Relaxed point defects in GeN2 (Pa-3)

Each is one defect in a periodic cell, named by the atoms that it adds and removes. Nearby atoms may have rearranged, and its site needn't be the most stable one. Unless it was free, the lattice is the bulk crystal's, which may come from another functional.

O in place of one N atom (Ge80N159O, charge +1), relaxed in r2SCAN:
240
Lattice="4.6783 9.3565 9.3565 9.3565 -4.6783 9.3565 4.6783 9.3565 -9.3565" pbc="T T T"
N 5.121 8.962 -7.43
N 5.102 7.44 -5.1
N 6.601 9.778 -5.108
Ge 7.02 7.006 -4.663
Ge 7.017 11.693 -4.661
N 4.263 6.602 -4.261
N 8.942 6.598 -4.257
N 7.438 8.936 -4.266
N 7.435 13.613 -4.262
N 5.098 4.262 -2.759
N 6.597 6.596 -2.755
N 5.1 8.939 -2.759
N 9.776 8.936 -2.755
N 6.595 11.274 -2.757
Ge 7.019 4.676 -2.339
Ge 4.677 7.018 -2.339
Ge 9.358 7.016 -2.336
Ge 7.019 9.353 -2.336
Ge 9.357 11.695 -2.337
Ge 7.018 14.036 -2.337
N 2.767 2.767 -1.949
N 4.257 5.098 -1.92
N 8.938 5.097 -1.918
N 7.436 7.435 -1.92
N 8.936 9.775 -1.919
N 7.435 12.114 -1.922
N 8.938 14.455 -1.92
N 5.09 2.759 -0.42
N 6.599 5.098 -0.42
N 11.284 5.099 -0.414
N 5.095 7.435 -0.419
N 9.774 7.437 -0.417
N 6.597 9.776 -0.42
N 11.278 9.773 -0.417
N 9.774 12.115 -0.419
Ge 2.368 2.365 -0.094
Ge 0.005 0.005 0.005
Ge 4.685 4.682 -0.002
Ge 9.357 4.68 0.001
Ge 7.016 7.019 0.001
Ge 11.688 7.018 0
Ge 4.677 9.357 0.001
Ge 9.354 9.357 0
Ge 7.018 11.696 0.001
Ge 9.357 14.034 0.001
N 4.248 1.923 0.422
N 2.753 4.251 0.418
N 7.436 4.258 0.419
N 12.122 4.262 0.426
N 4.256 6.597 0.42
N 8.935 6.598 0.42
N 13.64 6.604 0.443
N 7.436 8.938 0.419
N 12.117 8.934 0.423
N 8.937 11.276 0.419
N 7.438 13.616 0.419
N 8.943 15.961 0.421
O 1.933 1.934 1.934
N 6.6 1.917 1.917
N 5.096 4.257 1.918
N 9.775 4.26 1.921
N 6.595 6.597 1.92
N 11.266 6.599 1.921
N 5.096 8.938 1.92
N 9.773 8.937 1.92
N 6.598 11.276 1.919
N 11.275 11.278 1.919
N 9.776 13.613 1.92
N 11.278 15.946 1.921
Ge 4.695 2.339 2.338
Ge 9.358 2.34 2.34
Ge 7.018 4.679 2.339
Ge 11.689 4.677 2.342
Ge 4.677 7.02 2.34
Ge 9.346 7.017 2.34
Ge 7.016 9.356 2.339
Ge 11.683 9.37 2.341
Ge 9.354 11.696 2.339
Ge 7.019 14.036 2.338
Ge 11.696 14.027 2.339
Ge 9.356 16.367 2.341
Ge 2.365 -0.093 2.368
Ge 13.94 7.046 2.364
N 4.252 0.419 2.756
N 2.777 2.777 2.778
N 7.435 2.757 2.758
N 12.12 2.763 2.759
N 4.255 5.094 2.757
N 8.936 5.097 2.759
N 13.632 5.114 2.763
N 7.431 7.436 2.759
N 12.085 7.445 2.767
N 8.935 9.775 2.759
N 13.614 9.768 2.76
N 7.436 12.116 2.756
N 12.115 12.113 2.759
N 8.939 14.453 2.759
N 12.123 16.764 2.768
N 6.597 0.421 4.258
N 11.277 0.42 4.257
N 5.093 2.757 4.257
N 9.776 2.759 4.26
N 6.596 5.099 4.258
N 11.277 5.1 4.26
N 5.095 7.437 4.261
N 9.771 7.436 4.26
N 14.453 7.433 4.251
N 6.597 9.776 4.258
N 11.275 9.776 4.262
N 9.775 12.115 4.257
N 14.454 12.115 4.259
N 11.278 14.452 4.26
Ge 4.683 -0.002 4.688
Ge 9.357 0 4.676
Ge 7.019 2.341 4.679
Ge 11.696 2.339 4.678
Ge 4.679 4.68 4.68
Ge 9.353 4.678 4.678
Ge 14.031 4.679 4.686
Ge 7.014 7.019 4.68
Ge 11.682 7.017 4.693
Ge 4.68 9.358 4.678
Ge 9.354 9.356 4.678
Ge 14.033 9.365 4.684
Ge 7.016 11.695 4.668
Ge 11.695 11.696 4.678
Ge 9.357 14.035 4.677
Ge 14.038 14.034 4.681
N 7.436 -0.417 5.097
N 4.258 1.919 5.097
N 8.938 1.919 5.098
N 7.434 4.26 5.097
N 12.114 4.259 5.097
N 4.257 6.599 5.099
N 8.933 6.598 5.099
N 13.615 6.599 5.095
N 7.436 8.938 5.097
N 12.114 8.936 5.098
N 8.937 11.277 5.096
N 13.615 11.278 5.099
N 7.437 13.616 5.094
N 12.117 13.613 5.098
N 6.602 -2.757 6.603
N 9.777 -0.419 6.599
N 6.598 1.921 6.597
N 11.276 1.926 6.597
N 5.098 4.259 6.599
N 9.777 4.261 6.597
N 6.599 6.603 6.603
N 11.275 6.599 6.603
N 5.099 8.942 6.606
N 9.773 8.941 6.602
N 14.455 8.936 6.598
N 6.599 11.278 6.589
N 11.28 11.276 6.597
N 15.958 11.278 6.6
N 14.455 13.615 6.601
Ge 9.354 -2.337 7.011
Ge 7.017 0.003 7.017
Ge 11.695 0.016 7.004
Ge 9.355 2.342 7.017
Ge 7.018 4.679 7.017
Ge 11.696 4.68 7.019
Ge 4.68 7.019 7.018
Ge 9.356 7.018 7.017
Ge 14.032 7.018 7.021
Ge 7.018 9.357 7.01
Ge 11.696 9.356 7.018
Ge 9.371 11.697 7.005
Ge 14.037 11.696 7.019
Ge 16.374 14.036 7.02
N 7.44 -1.919 7.442
N 8.937 0.419 7.436
N 7.436 2.759 7.436
N 12.115 2.761 7.436
N 8.938 5.098 7.437
N 13.616 5.098 7.435
N 7.437 7.442 7.442
N 12.114 7.438 7.439
N 8.934 9.78 7.44
N 13.616 9.775 7.436
N 12.116 12.114 7.437
N 16.796 12.117 7.439
N 11.275 0.417 8.936
N 9.774 2.756 8.938
N 6.599 5.096 8.937
N 11.275 5.099 8.939
N 5.104 7.443 8.941
N 9.775 7.436 8.938
N 14.455 7.438 8.937
N 11.276 9.779 8.939
N 15.956 9.776 8.938
N 14.456 12.117 8.938
N 9.792 -1.917 8.953
N 6.604 9.8 8.962
Ge 9.356 0.006 9.352
Ge 7.015 2.339 9.354
Ge 11.695 2.343 9.353
Ge 9.356 4.676 9.356
Ge 7.019 7.011 9.355
Ge 11.699 7.018 9.358
Ge 9.364 9.352 9.357
Ge 14.036 9.358 9.357
Ge 11.699 11.697 9.354
Ge 16.376 11.695 9.359
N 8.937 1.918 9.778
N 7.437 4.257 9.775
N 12.114 4.26 9.776
N 8.938 6.599 9.778
N 13.617 6.599 9.776
N 12.114 8.939 9.776
N 7.44 8.953 9.793
N 13.618 11.279 9.777
N 9.777 -0.431 11.279
N 11.274 1.92 11.274
N 9.776 4.256 11.277
N 11.281 6.597 11.277
N 9.773 8.937 11.278
N 14.456 8.94 11.276
N 15.96 11.281 11.278
Ge 11.692 0.016 11.696
Ge 9.354 2.34 11.697
Ge 11.697 4.677 11.698
Ge 9.372 7.005 11.697
Ge 14.037 7.018 11.695
Ge 11.7 9.353 11.697
N 12.113 2.756 12.115
N 8.939 5.094 12.116
N 13.614 5.098 12.115
N 12.116 7.436 12.117
N 13.617 9.778 12.114
N 11.274 0.419 13.615
N 11.279 5.098 13.619
N 9.777 7.437 13.616
N 14.454 7.438 13.614
Ge 11.695 2.342 14.037
Ge 11.699 7.018 14.037
N 12.118 4.26 14.457
N 13.617 6.6 14.454
N 13.619 5.104 16.8

O in place of one N atom (Ge36N71O, charge +1), loosely relaxed in HSE06:
108
Lattice="0 -4.6783 -9.3565 -9.3565 0 4.6783 -4.6783 9.3565 0" pbc="T T T"
N -2.761 -2.758 -7.438
N -4.265 -0.416 -7.435
N -4.239 4.287 -7.426
Ge -4.672 -2.342 -7.031
Ge -2.35 0.007 -7.02
Ge -4.682 2.336 -7.015
Ge -7.021 4.674 -7.02
N -5.096 -4.264 -6.603
N -6.596 -1.92 -6.633
N -1.953 -1.919 -6.597
N -5.097 0.414 -6.602
N -6.6 2.757 -6.602
N -5.079 5.112 -6.599
N -7.426 -4.239 -5.07
N -8.92 -1.922 -5.079
N -4.271 -1.923 -5.098
N -7.436 0.414 -5.098
N -2.755 0.414 -5.093
N -8.941 2.753 -5.095
N -4.262 2.753 -5.095
N -7.433 5.096 -5.096
Ge -6.987 -2.315 -4.777
Ge -9.35 -4.673 -4.673
Ge -2.349 -2.341 -4.667
Ge -9.358 0.002 -4.682
Ge -4.674 0.001 -4.679
Ge -11.697 2.334 -4.684
Ge -7.016 2.34 -4.681
Ge -2.34 2.329 -4.664
Ge -9.353 4.674 -4.679
Ge -4.68 4.677 -4.674
N -5.106 -2.752 -4.264
N -11.279 -0.419 -4.263
N -6.609 -0.425 -4.267
N -1.924 -0.421 -4.262
N -9.773 1.924 -4.262
N -5.094 1.922 -4.263
N -6.602 4.262 -4.264
N -5.097 6.598 -4.265
N -9.745 -2.748 -4.24
N -11.277 4.275 -4.244
N -8.941 -0.429 -2.751
N -4.262 -0.419 -2.757
N -12.115 1.916 -2.758
N -7.431 1.921 -2.759
N -2.752 1.921 -2.75
N -8.944 4.26 -2.759
N -4.261 4.264 -2.756
N -7.433 6.6 -2.753
O -7.414 -2.738 -2.735
Ge -9.453 -2.311 -2.314
Ge -7.019 0.01 -2.34
Ge -2.337 -0.001 -2.336
Ge -9.345 2.329 -2.341
Ge -4.677 2.338 -2.339
Ge -11.67 4.579 -2.309
Ge -7.016 4.674 -2.339
Ge -9.344 7.016 -2.342
Ge -4.68 7.018 -2.336
N -6.582 -1.906 -1.903
N -9.774 0.406 -1.922
N -5.096 0.41 -1.926
N -11.275 2.723 -1.917
N -6.602 2.751 -1.926
N -1.919 2.753 -1.922
N -9.781 5.09 -1.932
N -5.094 5.095 -1.925
N -6.603 7.432 -1.923
N -8.944 -1.932 -0.423
N -7.435 0.412 -0.42
N -2.749 0.419 -0.414
N -8.942 2.751 -0.42
N -4.263 2.753 -0.419
N -12.106 5.092 -0.427
N -7.435 5.096 -0.42
N -2.754 5.093 -0.417
N -8.944 7.43 -0.419
N -4.26 7.438 -0.412
Ge -9.357 0.002 0.003
Ge -4.677 -0.001 -0.002
Ge -7.017 2.337 -0.007
Ge -2.342 2.341 -0.005
Ge -9.354 4.675 0.002
Ge -4.679 4.678 -0.003
Ge -11.697 7.012 0.015
Ge -7.015 7.019 -0.001
N -6.603 -0.422 0.411
N -9.772 1.922 0.414
N -5.095 1.921 0.411
N -11.276 4.257 0.411
N -6.603 4.263 0.412
N -9.773 6.599 0.414
N -5.092 6.607 0.419
N -6.595 8.943 0.419
N -8.937 -0.416 1.928
N -7.435 1.919 1.912
N -8.939 4.26 1.924
N -12.113 6.602 1.925
N -7.432 6.608 1.92
N -8.942 8.94 1.923
Ge -7.015 -0.004 2.334
Ge -9.358 2.336 2.335
Ge -11.696 4.676 2.34
Ge -7.018 4.691 2.326
Ge -9.356 7.017 2.338
N -9.768 0.417 2.759
N -9.773 5.091 2.753
N -11.281 7.434 2.755

O in place of one N atom (Ge36N71O, atomic moments summing to 0.8 μB), relaxed in HSE06:
108
Lattice="0 -4.6783 -9.3565 -9.3565 0 4.6783 -4.6783 9.3565 0" pbc="T T T"
N -2.758 -2.757 -7.435
N -4.263 -0.417 -7.431
N -4.273 4.239 -7.431
Ge -4.677 -2.341 -7.019
Ge -7.018 0.001 -7.016
Ge -2.339 -0.002 -7.019
Ge -4.681 2.332 -7.015
Ge -7.02 4.675 -7.018
N -5.09 -4.262 -6.596
N -6.604 -1.922 -6.606
N -1.933 -1.926 -6.601
N -5.095 0.412 -6.599
N -6.6 2.751 -6.594
N -5.094 5.085 -6.606
N -7.43 -4.274 -5.115
N -8.946 -1.927 -5.095
N -4.276 -1.924 -5.091
N -7.433 0.408 -5.085
N -2.752 0.414 -5.098
N -8.938 2.752 -5.091
N -4.261 2.753 -5.096
N -7.432 5.096 -5.092
Ge -7.025 -2.35 -4.709
Ge -2.341 -2.34 -4.675
Ge -9.353 -0.002 -4.678
Ge -4.676 -0.002 -4.674
Ge -11.695 2.334 -4.684
Ge -7.014 2.337 -4.674
Ge -2.337 2.336 -4.679
Ge -9.354 4.678 -4.675
Ge -4.676 4.68 -4.68
N -9.792 -2.753 -4.275
N -11.278 -0.417 -4.264
N -6.609 -0.435 -4.252
N -1.919 -0.42 -4.268
N -9.769 1.921 -4.26
N -5.091 1.925 -4.262
N -11.281 4.258 -4.27
N -6.601 4.262 -4.261
N -5.085 6.6 -4.273
N -5.108 -2.75 -4.249
O -7.609 -2.935 -2.932
N -8.927 -0.432 -2.751
N -4.244 -0.395 -2.755
N -12.11 1.916 -2.759
N -7.428 1.924 -2.752
N -2.747 1.93 -2.761
N -8.948 4.269 -2.756
N -4.258 4.266 -2.759
N -7.43 6.605 -2.754
Ge -9.389 -2.349 -2.35
Ge -4.676 -2.322 -2.325
Ge -7.001 -0.001 -2.322
Ge -2.334 0.004 -2.341
Ge -9.351 2.335 -2.34
Ge -4.67 2.344 -2.34
Ge -11.704 4.643 -2.349
Ge -7.017 4.68 -2.339
Ge -4.675 7.018 -2.343
N -9.767 0.401 -1.925
N -5.065 0.447 -1.924
N -11.279 2.742 -1.927
N -6.601 2.759 -1.923
N -1.92 2.761 -1.931
N -9.789 5.102 -1.934
N -5.091 5.095 -1.928
N -6.597 7.434 -1.925
N -6.411 -1.735 -1.735
N -8.931 -1.934 -0.436
N -7.431 0.433 -0.397
N -2.75 0.417 -0.415
N -8.943 2.757 -0.421
N -4.261 2.761 -0.415
N -12.105 5.106 -0.435
N -7.431 5.095 -0.417
N -2.752 5.095 -0.417
N -8.907 7.432 -0.389
N -4.262 7.431 -0.418
Ge -9.352 -0.001 -0.004
Ge -4.673 0.002 0.001
Ge -7.016 2.343 0.001
Ge -2.342 2.34 -0.008
Ge -9.356 4.682 -0.001
Ge -4.676 4.678 -0.002
Ge -11.676 7.03 -0.002
Ge -7.01 7.018 0.005
N -6.598 -0.39 0.445
N -9.772 1.925 0.411
N -5.09 1.928 0.417
N -11.277 4.265 0.398
N -6.601 4.261 0.415
N -9.749 6.601 0.431
N -5.091 6.598 0.415
N -6.594 8.942 0.416
N -8.94 -0.418 1.92
N -7.435 1.926 1.922
N -8.939 4.262 1.923
N -12.105 6.601 1.918
N -7.427 6.598 1.931
N -8.937 8.943 1.93
Ge -7.015 -0.001 2.338
Ge -9.356 2.34 2.333
Ge -11.691 4.681 2.333
Ge -9.351 7.015 2.342
N -9.771 0.414 2.75
N -9.77 5.091 2.756
N -11.277 7.43 2.753
Ge -9.355 0 4.678

O in place of one N atom (Ge36N71O, charge -1), relaxed in HSE06:
108
Lattice="0 -4.6783 -9.3565 -9.3565 0 4.6783 -4.6783 9.3565 0" pbc="T T T"
N -2.765 -2.752 -7.436
N -4.268 -0.41 -7.431
N -4.296 4.217 -7.433
Ge -4.686 -2.336 -7.018
Ge -7.025 0.003 -7.013
Ge -2.341 -0.001 -7.022
Ge -4.689 2.335 -7.016
Ge -7.026 4.678 -7.02
N -5.09 -4.255 -6.593
N -6.614 -1.914 -6.597
N -1.935 -1.925 -6.605
N -5.099 0.417 -6.598
N -6.605 2.75 -6.587
N -5.107 5.077 -6.61
N -7.436 -4.287 -5.142
N -8.965 -1.922 -5.105
N -4.286 -1.921 -5.088
N -7.437 0.409 -5.084
N -2.757 0.42 -5.104
N -8.942 2.757 -5.092
N -4.267 2.757 -5.099
N -7.439 5.101 -5.092
Ge -7.043 -2.356 -4.685
Ge -2.351 -2.334 -4.673
Ge -9.357 0.001 -4.678
Ge -4.683 0.001 -4.67
Ge -11.699 2.338 -4.692
Ge -7.021 2.338 -4.665
Ge -9.362 4.688 -4.674
Ge -4.678 4.689 -4.688
N -9.826 -2.745 -4.296
N -11.286 -0.41 -4.269
N -6.614 -0.434 -4.252
N -1.923 -0.412 -4.273
N -9.773 1.924 -4.263
N -5.097 1.931 -4.265
N -11.289 4.255 -4.285
N -6.606 4.27 -4.261
N -5.091 6.607 -4.28
N -5.119 -2.746 -4.245
O -7.717 -3.031 -3.036
N -8.926 -0.433 -2.757
N -4.239 -0.369 -2.757
N -12.114 1.919 -2.764
N -2.748 1.944 -2.772
N -8.955 4.273 -2.759
N -4.265 4.274 -2.763
N -7.448 6.616 -2.754
N -7.43 1.918 -2.748
Ge -9.372 -2.357 -2.367
Ge -11.722 4.672 -2.364
Ge -4.676 7.024 -2.353
Ge -4.739 -2.287 -2.296
Ge -6.975 -0.051 -2.294
Ge -2.34 0.011 -2.344
Ge -9.351 2.336 -2.343
Ge -4.671 2.356 -2.345
Ge -7.029 4.693 -2.341
N -9.768 0.401 -1.933
N -5.045 0.491 -1.931
N -11.284 2.752 -1.936
N -6.607 2.766 -1.925
N -1.925 2.777 -1.941
N -9.798 5.105 -1.94
N -5.097 5.102 -1.932
N -6.602 7.439 -1.93
N -6.381 -1.692 -1.705
N -8.938 -1.93 -0.446
N -7.436 0.447 -0.379
N -2.758 0.422 -0.418
N -8.948 2.766 -0.424
N -4.266 2.773 -0.413
N -12.113 5.117 -0.445
N -7.434 5.099 -0.419
N -2.759 5.102 -0.423
N -8.873 7.434 -0.368
N -4.267 7.433 -0.423
Ge -11.65 7.064 -0.067
Ge -9.354 0.001 -0.011
Ge -4.69 -0.005 -0.015
Ge -11.697 2.347 -0.01
Ge -7.02 2.347 0
Ge -2.353 2.345 -0.017
Ge -9.365 4.693 -0.01
Ge -4.682 4.683 -0.004
Ge -7.01 7.023 0.007
N -9.777 1.932 0.405
N -5.094 1.936 0.417
N -11.285 4.275 0.388
N -6.605 4.266 0.413
N -9.733 6.608 0.437
N -5.094 6.599 0.409
N -6.598 8.95 0.414
N -6.608 -0.361 0.478
N -8.95 -0.414 1.914
N -7.443 1.94 1.926
N -8.945 4.268 1.918
N -12.105 6.611 1.899
N -7.428 6.598 1.937
N -8.939 8.95 1.929
Ge -7.02 0.008 2.337
Ge -9.363 2.348 2.329
Ge -11.695 4.698 2.318
Ge -9.354 7.021 2.339
N -9.779 0.419 2.744
N -11.281 7.432 2.745
N -9.775 5.097 2.753
Ge -9.359 0.009 4.678
